Relaxed structures: P63/mmc GaS(0001) on R-3 Te4O9(0001)

7 cells of GaS(0001) on 1 of Te4O9(0001), with [1-540] along [11-20]; the film is strained by −1.8% and −1.8% in the plane and +1.3% along its normal. The learned potential PET-MAD placed the film on the substrate, for up to three pairs of terminations. DFT then relaxed up to 6 Å on each side of the interface, with the rest of the substrate held and the rest of the film rigid, and the same atoms of each slab alone.

The interface (42 Ga, 72 O, 42 S and 32 Te atoms), relaxed in r2SCAN+rVV10:
188
Lattice="9.2981 0 0 -4.649 8.0524 0 0 0 53.76" pbc="T T F"
O 1.53 0.21 6.655
O 8.354 1.224 6.659
O 4.066 6.623 6.657
Te 3.478 0.423 6.932
Te 7.194 2.804 6.936
Te 3.279 4.831 6.933
O -0.548 3.93 7.063
O 1.523 5.611 7.059
O -0.976 6.564 7.062
O 5.541 0.715 7.448
O 2.498 2.897 7.444
O 5.911 4.444 7.448
Te 0.001 0.003 7.778
Te 0.001 5.372 8.269
O 3.242 0.77 8.792
O 7.009 2.426 8.796
O 3.695 4.864 8.792
O 0.484 1.473 8.982
O -3.614 6.903 8.98
O 3.138 7.741 8.986
Te 6.106 0.572 9.265
Te 2.091 2.484 9.262
Te 5.755 5.006 9.265
O 0.901 4.12 9.4
O -1.53 5.22 9.403
O 0.635 6.774 9.404
O 4.01 1.288 11.549
O 6.178 2.829 11.549
O 3.759 3.936 11.549
Te -1.124 3.078 11.715
Te 2.545 5.54 11.715
Te -1.421 7.487 11.715
O 1.516 0.257 11.921
O 8.317 1.185 11.921
O 4.113 6.611 11.921
O 0.93 3.285 12.219
O -2.269 5.605 12.219
O 1.339 7.215 12.219
Te 4.649 2.684 12.665
Te 0 0 13.102
O -1.339 3.522 13.549
O 2.269 5.132 13.549
O -0.93 7.451 13.549
O 5.63 1.499 13.846
O 3.132 2.427 13.846
O 5.185 4.126 13.846
Te 1.421 3.25 14.052
Te -2.545 5.197 14.052
Te 1.124 7.658 14.052
O 0.639 1.396 14.218
O -3.759 6.801 14.218
O 3.12 7.908 14.218
O -0.639 3.972 16.361
O 1.529 5.513 16.361
O -0.89 6.62 16.361
Te 2.545 0.172 16.527
Te 7.877 2.118 16.527
Te 3.525 5.762 16.527
O 4.113 1.242 16.733
O 6.165 2.941 16.733
O 3.668 3.869 16.733
O 7.029 0.236 17.031
O 1.339 1.847 17.031
O 5.579 5.969 17.031
Te 0 5.368 17.478
Te 4.649 2.684 17.915
O -0.93 2.083 18.361
O 3.31 6.206 18.361
O -2.38 7.816 18.361
O 0.981 4.183 18.659
O -1.517 5.111 18.659
O 0.536 6.81 18.659
Te 1.124 2.29 18.865
Te -3.228 5.934 18.865
Te 2.104 7.881 18.865
O 5.539 1.433 19.031
O 3.12 2.539 19.031
O 5.288 4.08 19.031
O 1.533 0.137 21.172
O 8.41 1.255 21.172
O 4.001 6.653 21.172
Te 3.541 0.358 21.312
Te 7.214 2.884 21.312
Te 3.19 4.803 21.311
O -0.498 3.911 21.597
O 1.508 5.663 21.597
O -1.012 6.524 21.597
O 5.593 0.515 21.793
O 2.301 2.946 21.793
O 6.051 4.582 21.793
Te 4.648 8.05 22.29
Te -0.001 5.366 22.797
O 3.365 0.91 23.123
O 6.825 2.456 23.123
O 3.755 4.679 23.123
O 0.556 1.424 23.49
O -3.693 6.854 23.491
O 3.134 7.819 23.49
Te 6.041 0.545 23.636
Te 2.101 2.543 23.635
Te 5.803 4.956 23.635
O 0.925 4.128 23.902
O -1.535 5.181 23.903
O 0.608 6.786 23.903
S 3.973 0.747 26.814
S 0.659 1.899 26.827
S 6.635 3.041 26.814
S 3.318 4.2 26.815
S -0.007 5.347 26.808
S -3.326 6.495 26.828
S 2.646 7.647 26.827
Ga 5.965 1.13 27.927
Ga 2.653 2.283 27.928
Ga -0.667 3.446 27.915
Ga 5.308 4.576 27.928
Ga 1.969 5.726 27.916
Ga -1.323 6.87 27.916
Ga 4.641 8.032 27.92
Ga 5.969 1.129 30.36
Ga 2.65 2.28 30.36
Ga -0.673 3.429 30.351
Ga 5.306 4.578 30.36
Ga 1.985 5.729 30.352
Ga -1.335 6.881 30.352
Ga 4.642 8.031 30.356
S 3.977 0.745 31.459
S 0.657 1.895 31.459
S 6.634 3.046 31.459
S 3.313 4.196 31.459
S -0.008 5.346 31.459
S -3.328 6.497 31.459
S 2.649 7.647 31.459
S 5.975 1.133 34.653
S 2.654 2.284 34.653
S -0.667 3.434 34.653
S 5.311 4.584 34.653
S 1.99 5.734 34.653
S -1.331 6.885 34.653
S 4.646 8.035 34.653
Ga 3.982 0.75 35.757
Ga 0.661 1.9 35.757
Ga 6.638 3.051 35.757
Ga 3.318 4.201 35.757
Ga -0.003 5.351 35.757
Ga -3.324 6.502 35.757
Ga 2.653 7.652 35.757
Ga 3.972 0.757 38.192
Ga 0.652 1.907 38.192
Ga 6.629 3.058 38.192
Ga 3.308 4.208 38.192
Ga -0.013 5.358 38.192
Ga -3.333 6.508 38.192
Ga 2.644 7.659 38.192
S 5.965 1.14 39.294
S 2.644 2.291 39.294
S -0.677 3.441 39.294
S 5.301 4.591 39.294
S 1.98 5.742 39.294
S -1.341 6.892 39.294
S 4.636 8.042 39.294
S 3.983 0.738 42.489
S 0.662 1.888 42.489
S 6.64 3.039 42.489
S 3.319 4.189 42.489
S -0.002 5.339 42.489
S -3.323 6.49 42.489
S 2.655 7.64 42.489
Ga 5.978 1.122 43.592
Ga 2.657 2.272 43.592
Ga -0.664 3.422 43.592
Ga 5.313 4.573 43.592
Ga 1.993 5.723 43.592
Ga -1.328 6.873 43.592
Ga 4.649 8.024 43.592
Ga 5.979 1.12 46.035
Ga 2.659 2.27 46.035
Ga -0.662 3.421 46.035
Ga 5.315 4.571 46.035
Ga 1.994 5.721 46.035
Ga -1.326 6.872 46.035
Ga 4.651 8.022 46.035
S 3.987 0.736 47.142
S 0.666 1.886 47.142
S 6.644 3.036 47.142
S 3.323 4.186 47.142
S 0.002 5.337 47.142
S -3.319 6.487 47.142
S 2.659 7.638 47.142

The strained slab of P63/mmc GaS(0001) alone (42 Ga and 42 S atoms), relaxed in r2SCAN+rVV10:
84
Lattice="9.2981 0 0 -4.649 8.0524 0 0 0 33.6" pbc="T T F"
S 3.978 0.742 6.634
S 0.657 1.892 6.634
S 6.635 3.042 6.633
S 3.314 4.192 6.634
S -0.007 5.343 6.635
S -3.328 6.494 6.633
S 2.649 7.644 6.634
Ga 5.97 1.125 7.74
Ga 2.649 2.275 7.741
Ga -0.671 3.425 7.741
Ga 5.306 4.575 7.74
Ga 1.986 5.726 7.74
Ga -1.336 6.876 7.741
Ga 4.642 8.026 7.74
Ga 5.973 1.124 10.182
Ga 2.652 2.275 10.183
Ga -0.669 3.425 10.183
Ga 5.308 4.575 10.182
Ga 1.988 5.726 10.182
Ga -1.333 6.876 10.183
Ga 4.644 8.027 10.182
S 3.979 0.742 11.284
S 0.658 1.892 11.284
S 6.635 3.043 11.284
S 3.314 4.193 11.284
S -0.006 5.343 11.284
S -3.327 6.494 11.284
S 2.65 7.644 11.284
S 5.976 1.13 14.479
S 2.655 2.28 14.479
S -0.665 3.431 14.479
S 5.312 4.581 14.479
S 1.991 5.731 14.479
S -1.33 6.882 14.479
S 4.648 8.032 14.479
Ga 3.983 0.747 15.582
Ga 0.662 1.897 15.582
Ga 6.64 3.048 15.582
Ga 3.319 4.198 15.582
Ga -0.002 5.348 15.582
Ga -3.323 6.499 15.582
Ga 2.655 7.649 15.582
Ga 3.974 0.754 18.017
Ga 0.653 1.904 18.017
Ga 6.63 3.054 18.017
Ga 3.31 4.205 18.017
Ga -0.011 5.355 18.017
Ga -3.332 6.505 18.017
Ga 2.645 7.656 18.017
S 5.966 1.137 19.119
S 2.645 2.287 19.119
S -0.675 3.438 19.119
S 5.302 4.588 19.119
S 1.981 5.738 19.119
S -1.34 6.889 19.119
S 4.638 8.039 19.119
S 3.984 0.735 22.314
S 0.664 1.885 22.314
S 6.641 3.036 22.314
S 3.32 4.186 22.314
S -0.001 5.336 22.314
S -3.321 6.487 22.314
S 2.656 7.637 22.314
Ga 5.979 1.119 23.417
Ga 2.658 2.269 23.417
Ga -0.663 3.419 23.417
Ga 5.315 4.57 23.417
Ga 1.994 5.72 23.417
Ga -1.327 6.87 23.417
Ga 4.651 8.021 23.417
Ga 5.981 1.117 25.86
Ga 2.66 2.267 25.86
Ga -0.661 3.418 25.86
Ga 5.316 4.568 25.86
Ga 1.996 5.718 25.86
Ga -1.325 6.869 25.86
Ga 4.652 8.019 25.86
S 3.988 0.732 26.967
S 0.667 1.883 26.967
S 6.645 3.033 26.967
S 3.324 4.183 26.967
S 0.003 5.334 26.967
S -3.317 6.484 26.967
S 2.66 7.634 26.967
